Relaxed structures from a DFT study of the etch step (*O)SiF3 + ClF3(g) → *OClF2 + SiF4(g) (ClF3 breaking the last Si-O back bond; once the site has reacted with 1 HF) on amorphous SiO2 with 4.1 F per nm²

They can include metastable forms, forms that only their symmetry keeps from distorting, and reference structures, such as a clean host or a free molecule. Many lattices were held, and may come from another functional. Learned potentials proposed many of the starting structures, and made any amorphous part.

A slab (1 Cl, 10 F, 7 H, 54 O and 29 Si atoms), relaxed in r2SCAN+rVV10 with the first 34 atoms held:
101
Lattice="12.0481 0 0 -0.1842 12.0409 0 0 0 27.5" pbc="T T F"
H 6.495 8.504 6
H 1.397 2.37 6.221
H 5.891 4.253 6.189
H 11.44 11.547 6.235
O 0.269 11.591 6.618
O 0.771 2.226 6.933
O 8.161 3.645 7.092
H 10.633 4.226 7.212
Si 6.606 3.958 7.436
Si 6.571 8.685 7.449
Si 0.771 0.764 7.654
O 7.192 10.182 7.743
H 2.94 4.14 7.884
Si 9.444 3.98 8.027
O 5.941 2.668 8.148
O 7.549 7.546 8.092
O 5.076 8.57 8.086
O 2.237 0.405 8.21
O 6.488 5.182 8.481
O 9.145 0.083 8.704
O 11.695 0.874 8.784
O 9.067 5.368 8.81
O 3.884 10.753 8.875
O 9.703 2.679 8.951
Si 7.654 6.183 8.968
Si 7.948 10.878 9
Si 3.326 0.06 9.347
Si 10.2 1.178 9.301
Si 4.285 9.267 9.312
O 8.806 9.659 9.647
O 2.968 8.441 9.835
O 6.863 11.426 10.101
O 5.329 9.28 10.562
O 2.308 11.819 10.685
Si 3.017 4.297 9.331
O 2.988 5.89 9.485
O 4.468 1.167 9.664
Si 5.36 2.517 9.66
O 4.393 3.758 9.99
O 1.822 3.568 10.151
O 7.268 6.452 10.506
Si 2.83 7.03 10.588
O 6.539 2.617 10.784
O 10.358 1.091 10.904
Si 9.181 9.452 11.221
O 1.378 6.803 11.295
O 11.744 3.291 11.534
O 10.663 9.979 11.532
O 4.107 7.043 11.601
O 9.064 3.189 11.712
Si 1.312 3.31 11.668
O 9.005 7.922 11.669
Si 7.115 11.493 11.71
Si 10.471 2.376 11.894
Si 4.981 8.392 11.922
Si 7.638 2.451 11.956
Si 7.669 7.05 11.952
Si 1.997 0.276 12.138
O 7.965 0.873 12.07
O 8.145 10.333 12.094
O 1.942 1.91 12.227
O 0.325 11.771 12.371
O 6.407 7.925 12.521
O 1.71 4.581 12.631
O 5.863 11.374 12.738
Si 1.172 6.121 12.762
Si 11.392 10.587 12.838
O 4.036 9.27 12.894
O 8.08 5.922 13.028
O 2.761 11.618 13.254
O 10.718 1.873 13.4
O 11.728 6.091 13.447
O 0.182 9.341 13.447
O 7.172 2.881 13.458
H 7.401 5.424 13.492
O 1.949 7.198 13.715
O 10.333 11.287 13.864
Si 3.386 10.295 13.964
F 8.973 8.652 14.345
Si 1.17 8.475 14.398
Si 5.906 11.438 14.379
Si 10.28 0.74 14.459
Si 7.404 1.972 14.8
O 6.198 0.911 14.906
O 8.763 1.107 14.874
O 2.307 9.505 14.886
F 7.132 10.599 14.898
Si 11.469 6.39 15.036
O 4.556 10.797 14.95
O 9.911 6.512 15.417
O 0.199 7.751 15.489
F 7.387 7.101 15.625
Si 8.832 7.695 15.582
F 11.195 0.859 15.727
F -0.038 5.162 15.861
F 7.319 2.975 16.004
F 9.087 8.551 16.861
F 10.027 2.955 17.111
Cl 9.399 4.49 17.544
F 8.685 5.986 18.058
F 8.475 3.749 18.634

A slab (1 Cl, 10 F, 7 H, 54 O and 29 Si atoms), relaxed in r2SCAN+rVV10 with the first 34 atoms held:
101
Lattice="12.0481 0 0 -0.1842 12.0409 0 0 0 27.5" pbc="T T F"
H 6.495 8.504 6
H 1.397 2.37 6.221
H 5.891 4.253 6.189
H 11.44 11.547 6.235
O 0.269 11.591 6.618
O 0.771 2.226 6.933
O 8.161 3.645 7.092
H 10.633 4.226 7.212
Si 6.606 3.958 7.436
Si 6.571 8.685 7.449
Si 0.771 0.764 7.654
O 7.192 10.182 7.743
H 2.94 4.14 7.884
Si 9.444 3.98 8.027
O 5.941 2.668 8.148
O 7.549 7.546 8.092
O 5.076 8.57 8.086
O 2.237 0.405 8.21
O 6.488 5.182 8.481
O 9.145 0.083 8.704
O 11.695 0.874 8.784
O 9.067 5.368 8.81
O 3.884 10.753 8.875
O 9.703 2.679 8.951
Si 7.654 6.183 8.968
Si 7.948 10.878 9
Si 3.326 0.06 9.347
Si 10.2 1.178 9.301
Si 4.285 9.267 9.312
O 8.806 9.659 9.647
O 2.968 8.441 9.835
O 6.863 11.426 10.101
O 5.329 9.28 10.562
O 2.308 11.819 10.685
Si 3.017 4.292 9.326
O 3.005 5.888 9.459
O 4.47 1.165 9.662
Si 5.361 2.517 9.662
O 4.386 3.751 9.991
O 1.812 3.57 10.139
O 7.308 6.471 10.513
Si 2.85 7.02 10.567
O 6.539 2.622 10.784
O 10.353 1.095 10.905
Si 9.17 9.475 11.228
O 1.395 6.792 11.26
O 10.647 10.035 11.501
O 11.752 3.271 11.557
O 4.125 7.026 11.581
O 9.058 3.194 11.726
Si 1.322 3.302 11.662
Si 7.102 11.507 11.706
O 9.012 7.966 11.758
Si 10.46 2.375 11.903
Si 4.987 8.38 11.916
Si 7.626 2.463 11.97
Si 7.683 7.045 11.977
Si 2 0.28 12.136
O 7.96 0.88 12.063
O 8.133 10.352 12.104
O 1.975 1.914 12.223
O 0.309 11.822 12.359
O 6.416 7.939 12.516
O 1.733 4.576 12.614
Si 1.176 6.107 12.715
O 5.83 11.384 12.712
Si 11.386 10.625 12.807
O 4.01 9.241 12.879
O 7.994 5.838 12.983
O 11.707 6.06 13.335
O 2.735 11.589 13.255
O 10.681 1.872 13.416
O 0.188 9.37 13.374
O 7.14 2.839 13.472
H 8.574 5.98 13.745
O 1.901 7.186 13.706
O 10.331 11.289 13.864
Si 3.351 10.255 13.954
Si 5.866 11.414 14.349
Si 1.107 8.47 14.356
Si 10.24 0.733 14.463
Si 7.354 1.943 14.808
F 7.116 10.57 14.825
O 6.157 0.868 14.916
O 8.721 1.076 14.889
Si 11.469 6.321 14.932
O 2.261 9.474 14.877
O 4.536 10.744 14.934
O 9.87 6.187 15.255
O 0.05 7.758 15.381
F 7.323 7.847 15.555
F 11.133 0.88 15.75
F 9.843 3.822 15.749
F 0.183 5.204 15.75
F 9.385 9.337 15.942
F 7.252 2.924 16.027
Si 8.174 8.619 16.611
Cl 9.429 5.107 16.662
F 7.295 9.626 17.413
F 8.734 7.566 17.64
F 9.035 4.014 17.913

A slab (1 Cl, 10 F, 7 H, 54 O and 29 Si atoms), relaxed in r2SCAN+rVV10 with the first 34 atoms held:
101
Lattice="12.0481 0 0 -0.1842 12.0409 0 0 0 27.5" pbc="T T F"
H 6.495 8.504 6
H 1.397 2.37 6.221
H 5.891 4.253 6.189
H 11.44 11.547 6.235
O 0.269 11.591 6.618
O 0.771 2.226 6.933
O 8.161 3.645 7.092
H 10.633 4.226 7.212
Si 6.606 3.958 7.436
Si 6.571 8.685 7.449
Si 0.771 0.764 7.654
O 7.192 10.182 7.743
H 2.94 4.14 7.884
Si 9.444 3.98 8.027
O 5.941 2.668 8.148
O 7.549 7.546 8.092
O 5.076 8.57 8.086
O 2.237 0.405 8.21
O 6.488 5.182 8.481
O 9.145 0.083 8.704
O 11.695 0.874 8.784
O 9.067 5.368 8.81
O 3.884 10.753 8.875
O 9.703 2.679 8.951
Si 7.654 6.183 8.968
Si 7.948 10.878 9
Si 3.326 0.06 9.347
Si 10.2 1.178 9.301
Si 4.285 9.267 9.312
O 8.806 9.659 9.647
O 2.968 8.441 9.835
O 6.863 11.426 10.101
O 5.329 9.28 10.562
O 2.308 11.819 10.685
Si 3.017 4.295 9.332
O 2.991 5.889 9.483
O 4.47 1.166 9.662
Si 5.361 2.517 9.661
O 4.391 3.754 9.991
O 1.818 3.565 10.148
O 7.273 6.448 10.503
Si 2.837 7.028 10.587
O 6.545 2.62 10.783
O 10.355 1.107 10.904
Si 9.178 9.454 11.222
O 1.385 6.796 11.292
O 11.741 3.299 11.547
O 10.659 9.983 11.529
O 4.115 7.042 11.597
Si 1.314 3.308 11.668
O 9.005 7.922 11.662
Si 7.118 11.497 11.71
O 9.062 3.214 11.76
Si 10.474 2.376 11.908
Si 4.991 8.387 11.925
O 7.992 0.874 12.042
Si 7.629 2.444 11.968
Si 7.667 7.044 11.951
Si 1.994 0.27 12.138
O 8.139 10.331 12.096
O 1.937 1.905 12.224
O 0.32 11.768 12.364
O 6.42 7.927 12.523
O 1.72 4.576 12.628
O 5.869 11.409 12.747
H 8.637 5.236 12.817
Si 1.178 6.113 12.758
Si 11.395 10.579 12.836
O 4.047 9.27 12.895
O 7.966 5.893 13.036
O 2.752 11.607 13.252
O 10.719 1.864 13.409
O 11.725 6.074 13.425
O 0.186 9.333 13.437
O 7.159 2.837 13.47
O 1.945 7.188 13.717
O 10.342 11.277 13.871
Si 3.381 10.286 13.965
F 8.976 8.675 14.349
Si 1.162 8.462 14.398
Si 5.9 11.44 14.39
Si 10.283 0.727 14.467
Si 7.404 1.956 14.816
O 8.765 1.09 14.877
O 2.302 9.492 14.884
F 7.123 10.59 14.896
O 4.546 10.799 14.95
O 6.197 0.901 14.954
Si 11.449 6.373 15.018
O 9.881 6.494 15.333
O 0.18 7.734 15.476
Si 8.842 7.7 15.577
F 11.193 0.858 15.738
F 7.372 7.192 15.663
F -0.058 5.144 15.838
F 7.36 2.966 16.022
F 9.203 8.523 16.856
F 9.923 2.732 17.462
Cl 9.221 4.285 17.639
F 8.625 5.899 17.878
F 10.532 4.724 18.465

A slab (1 Cl, 10 F, 7 H, 54 O and 29 Si atoms), relaxed in r2SCAN+rVV10 with the first 34 atoms held:
101
Lattice="12.0481 0 0 -0.1842 12.0409 0 0 0 27.5" pbc="T T F"
H 6.495 8.504 6
H 1.397 2.37 6.221
H 5.891 4.253 6.189
H 11.44 11.547 6.235
O 0.269 11.591 6.618
O 0.771 2.226 6.933
O 8.161 3.645 7.092
H 10.633 4.226 7.212
Si 6.606 3.958 7.436
Si 6.571 8.685 7.449
Si 0.771 0.764 7.654
O 7.192 10.182 7.743
H 2.94 4.14 7.884
Si 9.444 3.98 8.027
O 5.941 2.668 8.148
O 7.549 7.546 8.092
O 5.076 8.57 8.086
O 2.237 0.405 8.21
O 6.488 5.182 8.481
O 9.145 0.083 8.704
O 11.695 0.874 8.784
O 9.067 5.368 8.81
O 3.884 10.753 8.875
O 9.703 2.679 8.951
Si 7.654 6.183 8.968
Si 7.948 10.878 9
Si 3.326 0.06 9.347
Si 10.2 1.178 9.301
Si 4.285 9.267 9.312
O 8.806 9.659 9.647
O 2.968 8.441 9.835
O 6.863 11.426 10.101
O 5.329 9.28 10.562
O 2.308 11.819 10.685
Si 3.015 4.299 9.33
O 2.986 5.892 9.481
O 4.467 1.168 9.661
Si 5.358 2.519 9.66
O 4.39 3.759 9.989
O 1.818 3.574 10.15
O 7.27 6.453 10.507
Si 2.83 7.029 10.587
O 6.536 2.621 10.785
O 10.356 1.092 10.904
Si 9.182 9.456 11.221
O 1.378 6.802 11.294
O 11.742 3.29 11.536
O 10.663 9.986 11.528
O 4.109 7.04 11.597
O 9.061 3.189 11.71
Si 1.31 3.313 11.668
O 9.005 7.925 11.672
Si 7.114 11.492 11.709
Si 10.468 2.376 11.897
Si 4.98 8.392 11.921
Si 7.636 2.453 11.957
Si 7.669 7.052 11.953
Si 1.997 0.28 12.137
O 7.959 0.874 12.07
O 8.146 10.335 12.094
O 1.946 1.915 12.223
O 0.323 11.781 12.366
O 6.406 7.927 12.522
O 1.706 4.584 12.632
O 5.858 11.366 12.731
Si 1.17 6.124 12.762
Si 11.392 10.595 12.834
O 4.027 9.269 12.886
O 8.081 5.928 13.032
O 2.761 11.622 13.252
O 10.71 1.876 13.405
O 11.725 6.096 13.448
O 0.186 9.35 13.437
O 7.171 2.881 13.46
H 7.399 5.444 13.506
O 1.944 7.202 13.716
O 10.335 11.293 13.863
Si 3.383 10.296 13.96
F 9.079 8.683 14.342
Si 1.167 8.483 14.393
Si 5.904 11.429 14.37
Si 10.272 0.744 14.463
Si 7.393 1.968 14.799
O 6.189 0.903 14.891
O 8.752 1.1 14.874
O 2.304 9.511 14.884
F 7.132 10.59 14.888
O 4.557 10.788 14.945
Si 11.482 6.396 15.04
O 9.922 6.514 15.441
O 0.193 7.768 15.486
F 7.42 7.203 15.613
Si 8.885 7.744 15.585
F 11.182 0.858 15.736
F 0.003 5.178 15.857
F 7.283 2.961 16.008
F 10.007 3.139 16.785
F 9.163 8.596 16.862
Cl 9.34 4.605 17.391
F 8.621 6.032 18.072
F 8.657 3.758 18.576

A slab (1 Cl, 10 F, 7 H, 54 O and 29 Si atoms), relaxed in r2SCAN+rVV10 with the first 34 atoms held:
101
Lattice="12.0481 0 0 -0.1842 12.0409 0 0 0 27.5" pbc="T T F"
H 6.495 8.504 6
H 1.397 2.37 6.221
H 5.891 4.253 6.189
H 11.44 11.547 6.235
O 0.269 11.591 6.618
O 0.771 2.226 6.933
O 8.161 3.645 7.092
H 10.633 4.226 7.212
Si 6.606 3.958 7.436
Si 6.571 8.685 7.449
Si 0.771 0.764 7.654
O 7.192 10.182 7.743
H 2.94 4.14 7.884
Si 9.444 3.98 8.027
O 5.941 2.668 8.148
O 7.549 7.546 8.092
O 5.076 8.57 8.086
O 2.237 0.405 8.21
O 6.488 5.182 8.481
O 9.145 0.083 8.704
O 11.695 0.874 8.784
O 9.067 5.368 8.81
O 3.884 10.753 8.875
O 9.703 2.679 8.951
Si 7.654 6.183 8.968
Si 7.948 10.878 9
Si 3.326 0.06 9.347
Si 10.2 1.178 9.301
Si 4.285 9.267 9.312
O 8.806 9.659 9.647
O 2.968 8.441 9.835
O 6.863 11.426 10.101
O 5.329 9.28 10.562
O 2.308 11.819 10.685
Si 3.017 4.293 9.33
O 2.999 5.887 9.476
O 4.471 1.165 9.662
Si 5.362 2.516 9.661
O 4.389 3.751 9.992
O 1.814 3.566 10.143
O 7.285 6.456 10.504
Si 2.842 7.025 10.581
O 6.548 2.62 10.779
O 10.355 1.109 10.904
Si 9.173 9.461 11.225
O 1.389 6.789 11.281
O 10.651 10.001 11.529
O 11.745 3.295 11.554
O 4.117 7.039 11.594
Si 1.318 3.304 11.665
O 9.009 7.932 11.682
Si 7.112 11.501 11.711
O 9.061 3.217 11.762
Si 10.472 2.378 11.908
Si 4.991 8.385 11.924
O 7.992 0.876 12.038
Si 7.626 2.445 11.969
Si 7.672 7.048 11.957
Si 1.994 0.269 12.138
O 8.133 10.334 12.1
O 1.944 1.904 12.222
O 0.316 11.778 12.366
O 6.418 7.924 12.524
O 1.736 4.57 12.622
Si 1.186 6.103 12.744
O 5.861 11.417 12.745
H 8.615 5.21 12.803
Si 11.393 10.588 12.837
O 4.044 9.264 12.895
O 7.97 5.889 13.034
O 2.745 11.598 13.252
O 10.711 1.86 13.409
O 11.729 6.049 13.398
O 0.18 9.333 13.426
O 7.147 2.84 13.465
O 1.937 7.183 13.711
O 10.347 11.274 13.887
Si 3.375 10.278 13.966
Si 1.149 8.456 14.388
Si 5.887 11.453 14.39
Si 10.26 0.727 14.465
F 8.722 8.493 14.474
Si 7.387 1.968 14.821
O 6.173 0.915 14.948
O 8.738 1.077 14.859
O 2.291 9.482 14.88
F 7.113 10.61 14.898
O 4.539 10.797 14.948
Si 11.459 6.34 14.989
O 9.892 6.368 15.315
O 0.148 7.722 15.449
Si 8.73 7.433 15.636
F 7.324 6.774 15.75
F 11.145 0.892 15.753
F 0.01 5.134 15.815
F 7.382 2.963 16.026
F 9.055 8.197 16.964
F 8.81 5.374 17.839
Cl 10.455 5.179 18.354
F -0.013 5.018 18.986
F 9.94 5.452 19.856

A slab (1 Cl, 10 F, 7 H, 54 O and 29 Si atoms), relaxed in r2SCAN+rVV10 with the first 34 atoms held:
101
Lattice="12.0481 0 0 -0.1842 12.0409 0 0 0 27.5" pbc="T T F"
H 6.495 8.504 6
H 1.397 2.37 6.221
H 5.891 4.253 6.189
H 11.44 11.547 6.235
O 0.269 11.591 6.618
O 0.771 2.226 6.933
O 8.161 3.645 7.092
H 10.633 4.226 7.212
Si 6.606 3.958 7.436
Si 6.571 8.685 7.449
Si 0.771 0.764 7.654
O 7.192 10.182 7.743
H 2.94 4.14 7.884
Si 9.444 3.98 8.027
O 5.941 2.668 8.148
O 7.549 7.546 8.092
O 5.076 8.57 8.086
O 2.237 0.405 8.21
O 6.488 5.182 8.481
O 9.145 0.083 8.704
O 11.695 0.874 8.784
O 9.067 5.368 8.81
O 3.884 10.753 8.875
O 9.703 2.679 8.951
Si 7.654 6.183 8.968
Si 7.948 10.878 9
Si 3.326 0.06 9.347
Si 10.2 1.178 9.301
Si 4.285 9.267 9.312
O 8.806 9.659 9.647
O 2.968 8.441 9.835
O 6.863 11.426 10.101
O 5.329 9.28 10.562
O 2.308 11.819 10.685
Si 3.016 4.299 9.331
O 2.986 5.892 9.482
O 4.467 1.169 9.661
Si 5.359 2.518 9.659
O 4.392 3.76 9.988
O 1.821 3.572 10.15
O 7.269 6.451 10.507
Si 2.829 7.029 10.588
O 6.538 2.619 10.782
O 10.358 1.091 10.904
Si 9.181 9.454 11.222
O 1.377 6.801 11.294
O 11.743 3.291 11.531
O 10.662 9.984 11.531
O 4.108 7.042 11.598
O 9.064 3.189 11.708
Si 1.311 3.312 11.668
O 9.005 7.923 11.668
Si 7.114 11.493 11.709
Si 10.47 2.377 11.894
Si 4.98 8.392 11.922
Si 7.638 2.453 11.953
Si 7.67 7.051 11.953
Si 1.996 0.278 12.137
O 7.963 0.874 12.069
O 8.144 10.334 12.094
O 1.944 1.913 12.224
O 0.323 11.776 12.367
O 6.406 7.925 12.521
O 1.706 4.583 12.632
O 5.859 11.374 12.734
Si 1.169 6.122 12.763
Si 11.392 10.591 12.837
O 4.031 9.27 12.89
O 8.083 5.926 13.029
O 2.759 11.619 13.252
O 10.716 1.876 13.401
O 11.725 6.093 13.45
O 0.182 9.345 13.445
O 7.17 2.883 13.455
H 7.404 5.446 13.513
O 1.946 7.2 13.715
O 10.335 11.293 13.865
Si 3.383 10.296 13.963
F 9.028 8.68 14.335
Si 1.167 8.478 14.397
Si 5.904 11.438 14.374
Si 10.277 0.745 14.46
Si 7.398 1.974 14.795
O 6.193 0.912 14.897
O 8.759 1.111 14.873
O 2.305 9.507 14.885
F 7.132 10.6 14.891
O 4.555 10.796 14.947
Si 11.465 6.395 15.039
O 9.906 6.525 15.424
O 0.196 7.755 15.489
F 7.39 7.168 15.594
Si 8.847 7.73 15.573
F 11.189 0.866 15.731
F -0.046 5.167 15.865
F 7.304 2.976 15.999
F 9.103 8.584 16.854
F 10.013 3 17.065
Cl 9.343 4.518 17.506
F 8.593 5.998 18.019
F 8.406 3.748 18.561

A slab (1 Cl, 6 F, 7 H, 54 O and 28 Si atoms), relaxed in r2SCAN+rVV10 with the first 34 atoms held:
96
Lattice="12.0481 0 0 -0.1842 12.0409 0 0 0 27.5" pbc="T T F"
H 6.495 8.504 6
H 1.397 2.37 6.221
H 5.891 4.253 6.189
H 11.44 11.547 6.235
O 0.269 11.591 6.618
O 0.771 2.226 6.933
O 8.161 3.645 7.092
H 10.633 4.226 7.212
Si 6.606 3.958 7.436
Si 6.571 8.685 7.449
Si 0.771 0.764 7.654
O 7.192 10.182 7.743
H 2.94 4.14 7.884
Si 9.444 3.98 8.027
O 5.941 2.668 8.148
O 7.549 7.546 8.092
O 5.076 8.57 8.086
O 2.237 0.405 8.21
O 6.488 5.182 8.481
O 9.145 0.083 8.704
O 11.695 0.874 8.784
O 9.067 5.368 8.81
O 3.884 10.753 8.875
O 9.703 2.679 8.951
Si 7.654 6.183 8.968
Si 7.948 10.878 9
Si 3.326 0.06 9.347
Si 10.2 1.178 9.301
Si 4.285 9.267 9.312
O 8.806 9.659 9.647
O 2.968 8.441 9.835
O 6.863 11.426 10.101
O 5.329 9.28 10.562
O 2.308 11.819 10.685
Si 3.017 4.306 9.335
O 3.014 5.899 9.479
O 4.472 1.163 9.661
Si 5.359 2.516 9.662
O 4.388 3.751 9.991
O 1.814 3.606 10.169
O 7.253 6.421 10.506
Si 2.838 7.029 10.592
O 6.535 2.611 10.797
O 10.327 1.092 10.902
Si 9.183 9.448 11.214
O 1.392 6.807 11.288
O 11.717 3.273 11.514
O 10.669 9.959 11.52
O 4.119 7.044 11.601
O 8.97 7.919 11.627
Si 1.285 3.331 11.679
Si 7.123 11.485 11.708
O 9.047 3.204 11.775
Si 10.459 2.36 11.904
Si 7.652 7.032 11.944
Si 4.985 8.391 11.926
O 7.989 0.86 12.047
Si 7.618 2.427 11.981
Si 1.983 0.293 12.129
O 8.154 10.326 12.105
O 1.941 1.93 12.221
O 0.288 11.826 12.308
O 6.415 7.924 12.533
O 1.601 4.599 12.662
O 5.877 11.386 12.748
H 8.567 5.178 12.774
Si 1.085 6.155 12.755
Si 11.442 10.581 12.794
O 4.042 9.28 12.892
O 7.981 5.897 13.043
O 11.597 6.27 13.27
O 0.348 9.401 13.332
O 2.71 11.601 13.26
O 10.721 1.835 13.399
O 7.161 2.798 13.494
O 1.907 7.163 13.746
O 10.391 11.228 13.876
F 10.073 7.974 13.985
Si 3.362 10.286 13.967
Si 10.309 0.687 14.449
Si 1.171 8.476 14.39
Si 5.903 11.405 14.387
Si 7.44 1.911 14.834
Si 11.061 6.782 14.782
O 8.784 1.011 14.86
O 2.33 9.47 14.918
F 7.103 10.49 14.878
O 4.537 10.8 14.945
O 6.24 0.845 14.982
O 0.083 7.862 15.423
F 11.358 5.39 15.525
Cl 8.666 8.03 15.553
F 11.204 0.845 15.731
O 9.6 6.774 15.874
F 7.439 2.899 16.047
F 7.684 7.908 16.841

A slab (1 Cl, 6 F, 7 H, 54 O and 28 Si atoms), relaxed in r2SCAN+rVV10 with the first 34 atoms held:
96
Lattice="12.0481 0 0 -0.1842 12.0409 0 0 0 27.5" pbc="T T F"
H 6.495 8.504 6
H 1.397 2.37 6.221
H 5.891 4.253 6.189
H 11.44 11.547 6.235
O 0.269 11.591 6.618
O 0.771 2.226 6.933
O 8.161 3.645 7.092
H 10.633 4.226 7.212
Si 6.606 3.958 7.436
Si 6.571 8.685 7.449
Si 0.771 0.764 7.654
O 7.192 10.182 7.743
H 2.94 4.14 7.884
Si 9.444 3.98 8.027
O 5.941 2.668 8.148
O 7.549 7.546 8.092
O 5.076 8.57 8.086
O 2.237 0.405 8.21
O 6.488 5.182 8.481
O 9.145 0.083 8.704
O 11.695 0.874 8.784
O 9.067 5.368 8.81
O 3.884 10.753 8.875
O 9.703 2.679 8.951
Si 7.654 6.183 8.968
Si 7.948 10.878 9
Si 3.326 0.06 9.347
Si 10.2 1.178 9.301
Si 4.285 9.267 9.312
O 8.806 9.659 9.647
O 2.968 8.441 9.835
O 6.863 11.426 10.101
O 5.329 9.28 10.562
O 2.308 11.819 10.685
Si 3.018 4.297 9.329
O 2.989 5.89 9.48
O 4.468 1.168 9.662
Si 5.359 2.518 9.658
O 4.393 3.759 9.99
O 1.822 3.563 10.141
O 7.282 6.478 10.504
Si 2.832 7.028 10.584
O 6.544 2.623 10.774
O 10.356 1.096 10.902
Si 9.166 9.462 11.23
O 1.382 6.797 11.292
O 11.752 3.295 11.533
O 10.647 9.999 11.525
O 4.108 7.043 11.599
O 9.069 3.189 11.708
Si 1.319 3.307 11.662
O 8.992 7.949 11.748
Si 7.101 11.501 11.709
Si 10.479 2.38 11.896
Si 7.643 2.454 11.944
Si 4.977 8.394 11.925
Si 7.661 7.046 11.97
Si 1.992 0.278 12.134
O 7.958 0.878 12.071
O 8.132 10.346 12.102
O 1.952 1.911 12.222
O 0.312 11.789 12.348
O 6.398 7.928 12.528
O 1.74 4.575 12.619
O 5.838 11.394 12.723
Si 1.187 6.106 12.755
Si 11.395 10.598 12.823
O 4.027 9.271 12.895
O 8.059 5.9 13.017
H 7.487 5.161 13.244
O 2.737 11.609 13.256
O 10.746 1.843 13.383
O 7.166 2.904 13.441
O 11.743 6.041 13.433
O 0.201 9.349 13.399
O 1.942 7.189 13.719
O 10.352 11.276 13.885
Si 3.371 10.292 13.968
Si 1.15 8.472 14.377
Si 5.893 11.457 14.365
Si 10.283 0.741 14.454
F 9.728 4.241 14.732
O 8.761 1.109 14.848
Si 7.414 1.99 14.778
O 6.199 0.934 14.884
O 2.291 9.494 14.886
F 7.123 10.613 14.863
O 4.543 10.816 14.943
Si 11.465 6.352 15.008
O 9.85 6.611 15.32
O 0.128 7.754 15.429
F 11.163 0.89 15.746
F -0.038 5.206 15.928
Cl 8.927 5.389 15.882
F 7.346 2.981 15.998
F 8.173 6.475 16.971

A slab (1 Cl, 6 F, 7 H, 54 O and 28 Si atoms), relaxed in r2SCAN+rVV10 with the first 34 atoms held:
96
Lattice="12.0481 0 0 -0.1842 12.0409 0 0 0 27.5" pbc="T T F"
H 6.495 8.504 6
H 1.397 2.37 6.221
H 5.891 4.253 6.189
H 11.44 11.547 6.236
O 0.269 11.59 6.618
O 0.771 2.226 6.933
O 8.161 3.645 7.092
H 10.634 4.226 7.212
Si 6.606 3.958 7.436
Si 6.571 8.685 7.449
Si 0.771 0.764 7.654
O 7.192 10.182 7.744
H 2.94 4.14 7.884
Si 9.444 3.98 8.027
O 5.941 2.668 8.148
O 7.549 7.546 8.092
O 5.076 8.57 8.086
O 2.237 0.405 8.21
O 6.488 5.182 8.481
O 9.145 0.083 8.704
O 11.695 0.874 8.784
O 9.067 5.368 8.81
O 3.884 10.753 8.875
O 9.703 2.679 8.951
Si 7.654 6.183 8.968
Si 7.948 10.878 9
Si 3.326 0.06 9.346
Si 10.2 1.178 9.301
Si 4.285 9.267 9.312
O 8.806 9.659 9.647
O 2.968 8.441 9.835
O 6.863 11.426 10.101
O 5.329 9.28 10.562
O 2.308 11.819 10.685
Si 3.016 4.295 9.33
O 2.992 5.889 9.479
O 4.469 1.166 9.662
Si 5.361 2.517 9.661
O 4.388 3.752 9.991
O 1.814 3.572 10.146
O 7.294 6.484 10.5
Si 2.839 7.028 10.583
O 6.544 2.62 10.779
O 10.361 1.107 10.901
Si 9.166 9.453 11.228
O 1.388 6.801 11.293
O 11.739 3.305 11.548
O 10.651 9.988 11.518
O 4.112 7.042 11.599
Si 1.309 3.31 11.666
O 8.997 7.939 11.747
Si 7.113 11.503 11.709
O 9.06 3.203 11.751
Si 10.471 2.379 11.908
Si 4.983 8.392 11.924
O 7.992 0.875 12.036
Si 7.629 2.447 11.965
Si 7.654 7.04 11.975
Si 1.993 0.277 12.134
O 8.134 10.338 12.101
O 1.94 1.911 12.221
O 0.317 11.777 12.348
O 6.405 7.938 12.527
O 1.726 4.575 12.63
O 5.861 11.417 12.744
Si 1.189 6.11 12.752
Si 11.401 10.583 12.815
O 4.028 9.275 12.887
O 7.858 5.874 13.049
H 8.612 5.27 13.066
O 2.742 11.614 13.258
O 10.748 1.828 13.389
O 11.731 6.071 13.416
O 0.207 9.332 13.389
O 7.133 2.821 13.462
O 1.944 7.179 13.729
O 10.361 11.252 13.883
Si 3.376 10.293 13.963
Si 1.159 8.471 14.375
Si 5.907 11.435 14.388
Si 10.291 0.715 14.453
F 9.589 4.347 14.479
Si 7.419 1.952 14.806
O 8.771 1.07 14.853
O 2.293 9.496 14.882
F 7.127 10.564 14.866
O 4.547 10.798 14.945
O 6.217 0.888 14.97
Si 11.457 6.376 14.993
O 9.832 6.632 15.294
O 0.134 7.759 15.436
F 11.177 0.866 15.743
F 11.947 5.191 15.895
Cl 8.946 5.387 15.861
F 7.4 2.955 16.019
F 8.385 6.341 17.15
